Relaxed structures from a DFT study of these cases:
- MoCl5 adsorbed on a full inhibitor layer of ethanol (bound by EtOH → C2H5O* + ½ H2; 4.2 per nm²) on bare Pt(111)
- the reaction MoCl5 → MoCl4* + Cl* at a full inhibitor layer of ethanol (bound by EtOH → C2H5O* + ½ H2; 4.2 per nm²) on bare Pt(111)
- the reaction [C2H4O]H* + MoCl5 → [C2H4O]MoCl4* + HCl at a full inhibitor layer of ethanol (bound by EtOH → C2H5O* + ½ H2; 4.2 per nm²) on bare Pt(111)
- MoCl5 adsorbed on a full inhibitor layer of ethanol (bound by EtOH → C2H5O* + ½ H2; 4.2 per nm²), less one molecule per cell, on bare Pt(111)
- the reaction MoCl5 → MoCl4* + Cl* at a full inhibitor layer of ethanol (bound by EtOH → C2H5O* + ½ H2; 4.2 per nm²), less one molecule per cell, on bare Pt(111)

They can include metastable forms and reference structures, such as a clean host or a free molecule. Learned potentials proposed many of the starting structures, and made any amorphous part.

A slab (C14H35O7Pt100), relaxed in r2SCAN+rVV10 with the first 50 atoms held:
156
Lattice="13.878 0 0 -6.939 12.0187 0 0 0 25" pbc="T T F"
Pt 0 1.602 6
Pt 2.776 1.602 6
Pt 5.551 1.602 6
Pt 8.327 1.602 6
Pt 11.102 1.602 6
Pt -1.388 4.006 6
Pt 1.388 4.006 6
Pt 4.163 4.006 6
Pt 6.939 4.006 6
Pt 9.715 4.006 6
Pt -2.776 6.41 6
Pt 0 6.41 6
Pt 2.776 6.41 6
Pt 5.551 6.41 6
Pt 8.327 6.41 6
Pt -4.163 8.814 6
Pt -1.388 8.814 6
Pt 1.388 8.814 6
Pt 4.163 8.814 6
Pt 6.939 8.814 6
Pt -5.551 11.217 6
Pt -2.776 11.217 6
Pt 0 11.217 6
Pt 2.776 11.217 6
Pt 5.551 11.217 6
Pt 1.388 0.801 8.266
Pt 4.163 0.801 8.266
Pt 6.939 0.801 8.266
Pt 9.715 0.801 8.266
Pt 12.49 0.801 8.266
Pt 0 3.205 8.266
Pt 2.776 3.205 8.266
Pt 5.551 3.205 8.266
Pt 8.327 3.205 8.266
Pt 11.102 3.205 8.266
Pt -1.388 5.609 8.266
Pt 1.388 5.609 8.266
Pt 4.163 5.609 8.266
Pt 6.939 5.609 8.266
Pt 9.715 5.609 8.266
Pt -2.776 8.012 8.266
Pt 0 8.012 8.266
Pt 2.776 8.012 8.266
Pt 5.551 8.012 8.266
Pt 8.327 8.012 8.266
Pt -4.163 10.416 8.266
Pt -1.388 10.416 8.266
Pt 1.388 10.416 8.266
Pt 4.163 10.416 8.266
Pt 6.939 10.416 8.266
Pt 0.004 0.021 10.541
Pt 5.56 0.024 10.538
Pt 1.385 2.402 10.529
Pt 4.173 2.391 10.527
Pt 6.924 2.385 10.517
Pt 9.736 2.419 10.529
Pt 0.006 4.815 10.495
Pt 2.784 4.825 10.522
Pt 5.564 4.795 10.478
Pt 8.349 4.783 10.521
Pt 11.102 4.795 10.528
Pt -4.147 7.215 10.488
Pt -1.374 7.238 10.526
Pt 1.409 7.225 10.525
Pt 4.156 7.217 10.51
Pt 6.952 7.231 10.509
Pt -2.75 9.62 10.525
Pt -0.004 9.623 10.515
Pt 8.307 9.618 10.529
Pt -4.165 12.012 10.501
Pt 1.416 12.01 10.522
Pt 4.173 12.012 10.528
Pt -1.365 2.391 10.558
Pt 2.812 9.644 10.557
Pt 5.567 9.588 10.592
Pt 8.315 1.635 12.731
Pt 5.59 6.367 12.71
Pt 8.354 6.404 12.727
Pt -4.145 8.821 12.746
Pt 2.793 1.612 12.773
Pt 11.138 1.631 12.793
Pt -1.368 4.047 12.781
Pt 1.421 4.017 12.778
Pt 4.175 3.999 12.765
Pt 6.949 4.007 12.778
Pt -2.758 6.423 12.773
Pt 0.011 6.419 12.762
Pt 1.388 8.856 12.751
Pt -5.518 11.216 12.801
Pt -2.771 11.224 12.774
Pt 0.003 11.236 12.778
Pt 5.601 11.217 12.781
Pt 2.789 6.425 12.912
Pt 4.194 8.807 12.86
Pt 0.026 1.638 13.018
Pt 5.563 1.606 13.031
Pt 9.717 4.038 13.024
Pt -1.367 8.83 12.999
Pt 2.801 11.262 12.98
Pt 6.979 8.795 13.059
H 6.534 6.596 14.925
C 2.956 6.855 14.925
C 2.792 11.795 14.979
H 8.732 0.195 15.12
C 0.156 1.606 15.079
C 5.582 1.768 15.127
C 9.74 4.095 15.114
O 3.836 7.961 15.053
H 8.283 8.018 15.104
C 7.256 8.392 15.076
C -1.232 8.787 15.076
H 6.598 11.756 15.119
O 10.633 0.862 15.186
H 1.217 1.389 15.243
H 5.317 2.826 15.244
H 1.959 7.22 15.185
H 10.821 4.097 15.296
H 9.449 6.218 15.292
H -1.084 6.873 15.287
H 4.761 7.654 15.254
H -0.587 9.638 15.309
H 11.566 0.585 15.377
H 3.581 1.019 15.39
H 0.328 3.712 15.44
H -3.126 9.78 15.412
H 7.458 2.226 15.469
H 9.766 2.202 15.535
H 4.36 5.299 15.47
O 6.385 7.359 15.524
O -0.535 7.646 15.496
H -3.195 8.018 15.524
O 13.261 0.535 15.604
O 6.833 1.491 15.632
H -1.316 3.082 15.608
H 7.991 5.237 15.573
H -2.083 11.821 15.586
O 9.151 2.961 15.656
H 2.661 4.871 15.672
C 9.07 5.294 15.726
C -2.582 8.895 15.748
C 4.587 0.843 15.774
C -0.262 2.864 15.79
C 3.382 5.684 15.774
H 2.324 9.878 15.799
H 4.041 10.243 15.809
H 7.836 10.321 15.768
C 3.052 10.676 15.943
C 7.099 9.554 16.011
H 6.094 9.975 15.969
H 9.258 5.293 16.806
H 3.431 5.989 16.826
H -2.435 8.95 16.834
H 4.601 1.014 16.857
H -0.112 2.739 16.869
H 7.277 9.218 17.039
H 2.963 11.061 16.966

A slab (C14Cl4H34MoO7Pt100, net moment 1.9 μB), relaxed in r2SCAN+rVV10 with the first 50 atoms held:
160
Lattice="13.878 0 0 -6.939 12.0187 0 0 0 27.5" pbc="T T F"
Pt 0 1.602 6
Pt 2.776 1.602 6
Pt 5.551 1.602 6
Pt 8.327 1.602 6
Pt 11.102 1.602 6
Pt -1.388 4.006 6
Pt 1.388 4.006 6
Pt 4.163 4.006 6
Pt 6.939 4.006 6
Pt 9.715 4.006 6
Pt -2.776 6.41 6
Pt 0 6.41 6
Pt 2.776 6.41 6
Pt 5.551 6.41 6
Pt 8.327 6.41 6
Pt -4.163 8.814 6
Pt -1.388 8.814 6
Pt 1.388 8.814 6
Pt 4.163 8.814 6
Pt 6.939 8.814 6
Pt -5.551 11.217 6
Pt -2.776 11.217 6
Pt 0 11.217 6
Pt 2.776 11.217 6
Pt 5.551 11.217 6
Pt 1.388 0.801 8.266
Pt 4.163 0.801 8.266
Pt 6.939 0.801 8.266
Pt 9.715 0.801 8.266
Pt 12.49 0.801 8.266
Pt 0 3.205 8.266
Pt 2.776 3.205 8.266
Pt 5.551 3.205 8.266
Pt 8.327 3.205 8.266
Pt 11.102 3.205 8.266
Pt -1.388 5.609 8.266
Pt 1.388 5.609 8.266
Pt 4.163 5.609 8.266
Pt 6.939 5.609 8.266
Pt 9.715 5.609 8.266
Pt -2.776 8.012 8.266
Pt 0 8.012 8.266
Pt 2.776 8.012 8.266
Pt 5.551 8.012 8.266
Pt 8.327 8.012 8.266
Pt -4.163 10.416 8.266
Pt -1.388 10.416 8.266
Pt 1.388 10.416 8.266
Pt 4.163 10.416 8.266
Pt 6.939 10.416 8.266
Pt 0.018 0.023 10.529
Pt 2.784 0.009 10.488
Pt 5.551 0.03 10.521
Pt 8.346 0.003 10.52
Pt 1.386 2.41 10.529
Pt 6.922 2.395 10.522
Pt 9.74 2.418 10.539
Pt 0.01 4.804 10.487
Pt 5.542 4.806 10.529
Pt 8.339 4.785 10.516
Pt 11.104 4.788 10.516
Pt -4.156 7.209 10.482
Pt -1.371 7.224 10.514
Pt 1.412 7.211 10.518
Pt 4.144 7.213 10.532
Pt 6.934 7.218 10.512
Pt -2.758 9.613 10.523
Pt -0.021 9.613 10.511
Pt 5.588 9.6 10.515
Pt 8.322 9.609 10.521
Pt 2.789 9.654 10.528
Pt 4.171 12.012 10.514
Pt -1.37 2.378 10.576
Pt 4.179 2.432 10.573
Pt 2.799 4.832 10.586
Pt 8.312 1.65 12.742
Pt -2.766 6.402 12.74
Pt 8.335 6.42 12.733
Pt 1.38 8.858 12.731
Pt 0.004 11.21 12.748
Pt 5.609 11.19 12.74
Pt 2.783 1.598 12.764
Pt 11.157 1.62 12.816
Pt -1.362 4.032 12.782
Pt 1.387 4.012 12.783
Pt 6.946 4.029 12.774
Pt 0.005 6.403 12.757
Pt 5.564 6.429 12.769
Pt -4.142 8.805 12.757
Pt 4.199 8.842 12.751
Pt -5.508 11.201 12.777
Pt -2.777 11.207 12.759
Pt 4.15 4.033 12.916
Pt 0.04 1.585 13.034
Pt 5.582 1.568 12.999
Pt 9.726 4.042 12.994
Pt 2.749 6.506 13.037
Pt -1.392 8.777 12.994
Pt 6.979 8.806 13.015
Pt 2.798 11.262 12.957
H 2.145 8.137 14.919
C 2.887 11.896 14.919
O 10.815 0.918 15.01
C 2.545 7.126 15.041
H 8.877 0.396 15.084
C 0.201 1.418 15.094
C 5.539 1.453 15.061
C 9.779 4.206 15.102
C 7.037 8.57 15.105
C -1.437 8.736 15.08
H 1.256 1.164 15.24
H 10.851 4.408 15.236
H 9.151 6.27 15.199
H 7.025 7.477 15.184
H 0.105 9.869 15.181
H 6.611 11.538 15.185
H 11.722 0.573 15.277
H 4.492 1.695 15.27
Cl 3.974 4.106 15.323
H 0.629 6.238 15.332
H -4.706 8.765 15.304
H -2.138 9.558 15.268
H -1.727 11.381 15.301
H 7.851 5.085 15.373
H -1.351 6.595 15.418
H -2.971 7.296 15.448
H -0.013 11.869 15.442
H 10.054 2.335 15.511
H 0.461 3.497 15.515
H 5.152 8.51 15.537
O 13.276 0.356 15.601
O 6.396 2.418 15.633
H -1.217 2.951 15.645
C 8.893 5.298 15.623
O 3.796 7.278 15.623
O -0.166 9.023 15.57
H -5.582 10.26 15.623
C 5.894 0.124 15.674
O 9.38 3.029 15.66
C -1.931 7.468 15.719
O 5.907 9.124 15.661
C 8.259 9.174 15.744
C -0.177 2.672 15.833
H 4.103 10.353 15.8
C 1.586 6.295 15.851
H 4.143 6.414 15.913
H 2.361 10.063 15.897
C 3.136 10.828 15.945
H 1.947 5.286 16.036
H 8.98 5.342 16.715
H 5.796 0.189 16.765
H 1.428 6.798 16.812
H -1.863 7.573 16.809
H 8.24 8.945 16.816
H -0.046 2.512 16.909
H 3.112 11.275 16.946
Mo 5.778 3.535 17.001
Cl 5.952 5.826 17.29
Cl 4.146 2.582 18.252
Cl 7.438 3.071 18.518

A slab (C12Cl5H30MoO6Pt100, net moment 1.6 μB), relaxed in r2SCAN+rVV10 with the first 50 atoms held:
154
Lattice="13.878 0 0 -6.939 12.0187 0 0 0 25" pbc="T T F"
Pt 0 1.602 6
Pt 2.776 1.602 6
Pt 5.551 1.602 6
Pt 8.327 1.602 6
Pt 11.102 1.602 6
Pt -1.388 4.006 6
Pt 1.388 4.006 6
Pt 4.163 4.006 6
Pt 6.939 4.006 6
Pt 9.715 4.006 6
Pt -2.776 6.41 6
Pt 0 6.41 6
Pt 2.776 6.41 6
Pt 5.551 6.41 6
Pt 8.327 6.41 6
Pt -4.163 8.814 6
Pt -1.388 8.814 6
Pt 1.388 8.814 6
Pt 4.163 8.814 6
Pt 6.939 8.814 6
Pt -5.551 11.217 6
Pt -2.776 11.217 6
Pt 0 11.217 6
Pt 2.776 11.217 6
Pt 5.551 11.217 6
Pt 1.388 0.801 8.266
Pt 4.163 0.801 8.266
Pt 6.939 0.801 8.266
Pt 9.715 0.801 8.266
Pt 12.49 0.801 8.266
Pt 0 3.205 8.266
Pt 2.776 3.205 8.266
Pt 5.551 3.205 8.266
Pt 8.327 3.205 8.266
Pt 11.102 3.205 8.266
Pt -1.388 5.609 8.266
Pt 1.388 5.609 8.266
Pt 4.163 5.609 8.266
Pt 6.939 5.609 8.266
Pt 9.715 5.609 8.266
Pt -2.776 8.012 8.266
Pt 0 8.012 8.266
Pt 2.776 8.012 8.266
Pt 5.551 8.012 8.266
Pt 8.327 8.012 8.266
Pt -4.163 10.416 8.266
Pt -1.388 10.416 8.266
Pt 1.388 10.416 8.266
Pt 4.163 10.416 8.266
Pt 6.939 10.416 8.266
Pt 0.004 0.037 10.53
Pt 2.773 0.009 10.496
Pt 5.552 0.02 10.523
Pt -1.355 2.402 10.523
Pt 1.386 2.414 10.537
Pt 4.166 2.399 10.534
Pt 6.92 2.382 10.525
Pt 9.719 2.407 10.512
Pt 0.001 4.82 10.495
Pt 2.777 4.832 10.536
Pt 5.558 4.799 10.485
Pt 8.341 4.779 10.526
Pt 11.09 4.783 10.521
Pt -1.385 7.223 10.534
Pt 4.152 7.196 10.526
Pt 6.942 7.225 10.513
Pt 9.714 7.204 10.484
Pt -2.761 9.619 10.512
Pt 2.759 9.603 10.535
Pt 5.565 9.603 10.525
Pt 8.303 9.63 10.505
Pt 1.402 11.993 10.532
Pt 4.162 12.005 10.498
Pt 1.409 7.21 10.583
Pt -0.025 9.587 10.559
Pt 11.123 1.617 12.738
Pt -4.221 8.818 12.708
Pt 2.761 1.627 12.791
Pt 8.313 1.61 12.758
Pt -1.391 4.018 12.772
Pt 1.408 4.031 12.781
Pt 4.167 3.996 12.774
Pt 6.927 4.004 12.773
Pt -2.804 6.369 12.757
Pt -0.033 6.383 12.785
Pt 5.584 6.387 12.753
Pt 8.328 6.386 12.754
Pt 1.329 8.787 12.839
Pt 4.21 8.804 12.753
Pt -5.545 11.246 12.778
Pt -2.812 11.24 12.765
Pt -0.063 11.223 12.767
Pt 2.789 11.221 12.842
Pt 5.593 11.223 12.755
Pt -0.013 1.639 13.022
Pt 5.55 1.601 13.012
Pt 9.696 3.974 13.008
Pt 2.838 6.423 13.045
Pt -1.528 8.787 13.04
Pt 6.955 8.815 12.987
H -3.34 8.889 14.884
C 7.198 8.639 15.04
C -2.254 8.82 15.047
C 5.706 1.619 15.115
C -0.181 1.69 15.108
C 9.665 3.761 15.088
C 3.027 6.568 15.103
H 6.462 6.857 15.104
H 8.209 8.224 15.125
Cl 0.941 8.948 15.18
H 10.041 1.874 15.339
H 6.024 2.657 15.274
H 10.719 3.926 15.338
H -2.415 6.705 15.334
Cl 3.312 11.213 15.28
H 12.126 0.56 15.357
H 0.444 0.831 15.375
H 7.55 1.128 15.421
H 3.609 1.966 15.425
H 1.326 3.193 15.407
H -0.335 3.813 15.443
H 4.816 5.374 15.432
H 1.991 6.597 15.436
H -6.022 10.621 15.413
O 6.671 0.724 15.526
O 12.376 1.488 15.502
O 9.28 2.466 15.452
H 3.294 4.496 15.547
H 7.703 4.549 15.484
H 8.997 5.765 15.486
O 3.588 7.842 15.488
H 4.583 7.81 15.518
H 4.103 0.26 15.566
O 6.283 7.697 15.568
O -1.905 10.009 15.641
H 6.102 10.397 15.642
C 0.305 2.973 15.725
C 4.394 1.291 15.771
C 8.743 4.74 15.765
C 3.78 5.447 15.773
C -1.935 7.561 15.82
C 7.084 9.94 15.778
H -0.87 7.353 15.91
H -0.968 10.007 15.894
H 0.285 2.873 16.817
H -2.347 7.673 16.83
Mo 2.613 9.335 16.841
H 7.233 9.767 16.849
H 4.512 1.403 16.856
H 8.837 4.628 16.851
H 3.763 5.609 16.857
Cl 4.595 9.392 17.974
Cl 1.367 10.871 17.963
Cl 1.763 7.541 18.074

A slab (C12Cl5H30MoO6Pt100, net moment 1.7 μB), relaxed in r2SCAN+rVV10 with the first 50 atoms held:
154
Lattice="13.878 0 0 -6.939 12.0187 0 0 0 25" pbc="T T F"
Pt 0 1.602 6
Pt 2.776 1.602 6
Pt 5.551 1.602 6
Pt 8.327 1.602 6
Pt 11.102 1.602 6
Pt -1.388 4.006 6
Pt 1.388 4.006 6
Pt 4.163 4.006 6
Pt 6.939 4.006 6
Pt 9.715 4.006 6
Pt -2.776 6.41 6
Pt 0 6.41 6
Pt 2.776 6.41 6
Pt 5.551 6.41 6
Pt 8.327 6.41 6
Pt -4.163 8.814 6
Pt -1.388 8.814 6
Pt 1.388 8.814 6
Pt 4.163 8.814 6
Pt 6.939 8.814 6
Pt -5.551 11.217 6
Pt -2.776 11.217 6
Pt 0 11.217 6
Pt 2.776 11.217 6
Pt 5.551 11.217 6
Pt 1.388 0.801 8.266
Pt 4.163 0.801 8.266
Pt 6.939 0.801 8.266
Pt 9.715 0.801 8.266
Pt 12.49 0.801 8.266
Pt 0 3.205 8.266
Pt 2.776 3.205 8.266
Pt 5.551 3.205 8.266
Pt 8.327 3.205 8.266
Pt 11.102 3.205 8.266
Pt -1.388 5.609 8.266
Pt 1.388 5.609 8.266
Pt 4.163 5.609 8.266
Pt 6.939 5.609 8.266
Pt 9.715 5.609 8.266
Pt -2.776 8.012 8.266
Pt 0 8.012 8.266
Pt 2.776 8.012 8.266
Pt 5.551 8.012 8.266
Pt 8.327 8.012 8.266
Pt -4.163 10.416 8.266
Pt -1.388 10.416 8.266
Pt 1.388 10.416 8.266
Pt 4.163 10.416 8.266
Pt 6.939 10.416 8.266
Pt 0.006 0.033 10.529
Pt 2.775 0.001 10.494
Pt 5.557 0.005 10.516
Pt -1.346 2.395 10.522
Pt 1.395 2.406 10.539
Pt 4.178 2.384 10.544
Pt 6.931 2.383 10.516
Pt 9.734 2.412 10.501
Pt 0.015 4.814 10.494
Pt 2.79 4.818 10.54
Pt 5.564 4.791 10.489
Pt 8.349 4.779 10.523
Pt 11.106 4.781 10.511
Pt -4.158 7.201 10.481
Pt -1.367 7.224 10.53
Pt 4.155 7.187 10.528
Pt 6.945 7.222 10.513
Pt -2.758 9.607 10.512
Pt 2.759 9.598 10.542
Pt 5.565 9.597 10.526
Pt 8.302 9.626 10.504
Pt 1.398 11.988 10.536
Pt 4.16 11.997 10.498
Pt 1.417 7.208 10.576
Pt -0.025 9.604 10.599
Pt 8.37 1.626 12.727
Pt 11.137 1.611 12.733
Pt -2.787 6.353 12.739
Pt -4.228 8.809 12.708
Pt 2.777 1.606 12.798
Pt -1.366 4.004 12.77
Pt 1.428 4.008 12.784
Pt 4.191 3.967 12.784
Pt 6.955 3.995 12.774
Pt -0.016 6.362 12.782
Pt 5.596 6.37 12.754
Pt 8.34 6.381 12.751
Pt 1.341 8.753 12.849
Pt 4.216 8.786 12.758
Pt -5.549 11.234 12.779
Pt -2.825 11.211 12.754
Pt -0.061 11.181 12.817
Pt 2.808 11.201 12.84
Pt 5.596 11.209 12.756
Pt -0.004 1.621 13.027
Pt 5.596 1.573 12.963
Pt 9.73 3.986 13.006
Pt 2.857 6.396 13.046
Pt 6.954 8.802 12.99
Pt -1.543 8.752 13.064
H -3.389 8.754 14.882
C 6.014 1.209 14.954
C 7.188 8.626 15.044
O -0.181 11.996 15.038
C -0.188 1.646 15.106
C 9.797 3.896 15.107
C 3.044 6.529 15.108
H 6.459 6.84 15.106
H 8.202 8.219 15.134
C -2.304 8.7 15.057
H 7.696 0.176 15.209
Cl 0.904 8.832 15.183
H 12.121 0.494 15.319
H 6.668 2.027 15.266
H 10.817 4.255 15.292
H -2.431 6.576 15.283
Cl 3.17 11.227 15.288
H 0.441 0.792 15.377
H 10.495 2.133 15.446
H -0.349 3.77 15.448
H 4.844 5.346 15.429
H 8.843 5.797 15.421
H 2.006 6.538 15.437
H -6.046 10.612 15.422
H 4.142 0.268 15.473
O 12.364 1.418 15.499
O 9.639 2.592 15.532
H 1.308 3.142 15.456
H 7.743 4.404 15.502
H 3.329 4.457 15.532
O 3.585 7.805 15.506
H 4.58 7.786 15.536
O 6.279 7.678 15.572
H 6.077 10.376 15.637
H 4.197 2.027 15.72
C 0.279 2.925 15.745
O -1.986 9.873 15.691
C 4.77 1.101 15.792
C 8.747 4.76 15.752
C 3.807 5.409 15.769
C -1.975 7.426 15.801
C 7.061 9.926 15.781
H -0.908 7.235 15.904
H -1.046 9.892 15.932
H 5.056 0.934 16.837
H 0.227 2.818 16.834
H 8.872 4.716 16.84
H -2.409 7.502 16.806
Mo 2.563 9.29 16.836
H 3.787 5.562 16.854
H 7.203 9.754 16.853
Cl 1.235 10.789 17.945
Cl 4.545 9.47 17.958
Cl 1.79 7.484 18.093

A slab (C12Cl5H30MoO6Pt100, net moment 1.5 μB), relaxed in r2SCAN+rVV10 with the first 50 atoms held:
154
Lattice="13.878 0 0 -6.939 12.0187 0 0 0 25" pbc="T T F"
Pt 0 1.602 6
Pt 2.776 1.602 6
Pt 5.551 1.602 6
Pt 8.327 1.602 6
Pt 11.102 1.602 6
Pt -1.388 4.006 6
Pt 1.388 4.006 6
Pt 4.163 4.006 6
Pt 6.939 4.006 6
Pt 9.715 4.006 6
Pt -2.776 6.41 6
Pt 0 6.41 6
Pt 2.776 6.41 6
Pt 5.551 6.41 6
Pt 8.327 6.41 6
Pt -4.163 8.814 6
Pt -1.388 8.814 6
Pt 1.388 8.814 6
Pt 4.163 8.814 6
Pt 6.939 8.814 6
Pt -5.551 11.217 6
Pt -2.776 11.217 6
Pt 0 11.217 6
Pt 2.776 11.217 6
Pt 5.551 11.217 6
Pt 1.388 0.801 8.266
Pt 4.163 0.801 8.266
Pt 6.939 0.801 8.266
Pt 9.715 0.801 8.266
Pt 12.49 0.801 8.266
Pt 0 3.205 8.266
Pt 2.776 3.205 8.266
Pt 5.551 3.205 8.266
Pt 8.327 3.205 8.266
Pt 11.102 3.205 8.266
Pt -1.388 5.609 8.266
Pt 1.388 5.609 8.266
Pt 4.163 5.609 8.266
Pt 6.939 5.609 8.266
Pt 9.715 5.609 8.266
Pt -2.776 8.012 8.266
Pt 0 8.012 8.266
Pt 2.776 8.012 8.266
Pt 5.551 8.012 8.266
Pt 8.327 8.012 8.266
Pt -4.163 10.416 8.266
Pt -1.388 10.416 8.266
Pt 1.388 10.416 8.266
Pt 4.163 10.416 8.266
Pt 6.939 10.416 8.266
Pt -0.011 0.019 10.535
Pt 5.552 0.015 10.51
Pt 1.373 2.383 10.51
Pt 4.188 2.39 10.526
Pt 6.92 2.398 10.519
Pt 9.72 2.401 10.503
Pt 0.008 4.83 10.506
Pt 2.804 4.787 10.483
Pt 5.59 4.833 10.528
Pt 8.358 4.782 10.549
Pt 11.106 4.788 10.521
Pt 1.417 7.192 10.483
Pt 4.217 7.196 10.532
Pt 9.716 7.183 10.494
Pt -2.762 9.583 10.51
Pt -0.016 9.589 10.519
Pt 2.814 9.598 10.495
Pt 5.587 9.604 10.54
Pt 8.31 9.589 10.511
Pt -4.163 12.001 10.471
Pt 1.4 11.988 10.505
Pt -1.374 2.379 10.559
Pt -1.356 7.213 10.587
Pt 6.942 7.213 10.607
Pt 4.147 12.015 10.577
Pt 8.298 1.573 12.728
Pt -1.337 4.029 12.749
Pt 1.436 3.989 12.73
Pt 2.846 6.403 12.738
Pt -4.175 8.78 12.742
Pt 1.414 8.793 12.718
Pt -5.531 11.225 12.734
Pt -2.805 11.2 12.737
Pt -0.032 11.182 12.728
Pt 2.786 1.588 12.751
Pt 11.1 1.58 12.822
Pt 4.197 3.953 12.755
Pt 6.961 3.975 12.786
Pt -2.781 6.388 12.777
Pt 8.328 6.384 12.804
Pt 4.221 8.772 12.794
Pt 5.584 11.191 12.793
Pt 0.028 6.447 12.866
Pt 2.772 11.154 12.867
Pt 5.556 1.544 13.016
Pt 0.03 1.618 13.033
Pt 9.752 3.962 12.961
Pt -1.428 8.822 13.017
Pt 5.571 6.333 13.058
Pt 6.959 8.83 13.062
O 10.649 2.1 14.91
C 10.154 3.456 14.924
C -1.725 9.07 15.038
H 7.989 10.181 14.952
C 5.66 1.351 15.082
C 0.229 1.627 15.097
Cl 0.95 6.712 15.149
H 8.859 8.116 15.106
C 7.339 9.3 15.062
H -2.464 9.878 15.093
H 10.961 4.123 15.244
C 5.398 6.166 15.163
Cl 2.43 10.775 15.225
H 7.427 0.473 15.255
H 1.031 0.898 15.259
H 11.544 1.984 15.336
H 1.482 3.367 15.298
H 4.818 4.099 15.321
H 3.451 5.251 15.277
H 4.99 7.167 15.334
H -3.111 7.479 15.294
H 3.869 0.207 15.445
H 12.733 0.271 15.383
H 6.128 2.296 15.377
H 5.438 10.257 15.404
O 6.499 0.281 15.473
H 3.643 1.96 15.495
H 8.197 2.8 15.487
H -0.238 3.696 15.518
H -0.532 10.596 15.55
C 4.467 5.087 15.637
O 12.923 1.161 15.722
C 0.552 2.965 15.708
O 6.632 5.979 15.714
H 7.154 6.813 15.671
O 8.073 8.26 15.665
O -0.543 9.608 15.67
C 4.328 1.151 15.753
C 8.947 3.523 15.815
H 8.492 4.512 15.792
H -1.482 7.052 15.798
C -2.212 7.857 15.784
C 6.148 9.607 15.921
H 5.603 8.71 16.202
Mo 1.187 8.842 16.628
H 4.451 5.108 16.733
H 4.473 1.134 16.839
H 0.666 2.85 16.792
H 9.236 3.278 16.843
H -2.448 8.13 16.817
H 6.478 10.09 16.848
Cl 3.272 8.059 17.131
Cl 1.123 10.62 18.097
Cl 0.086 7.546 18.165
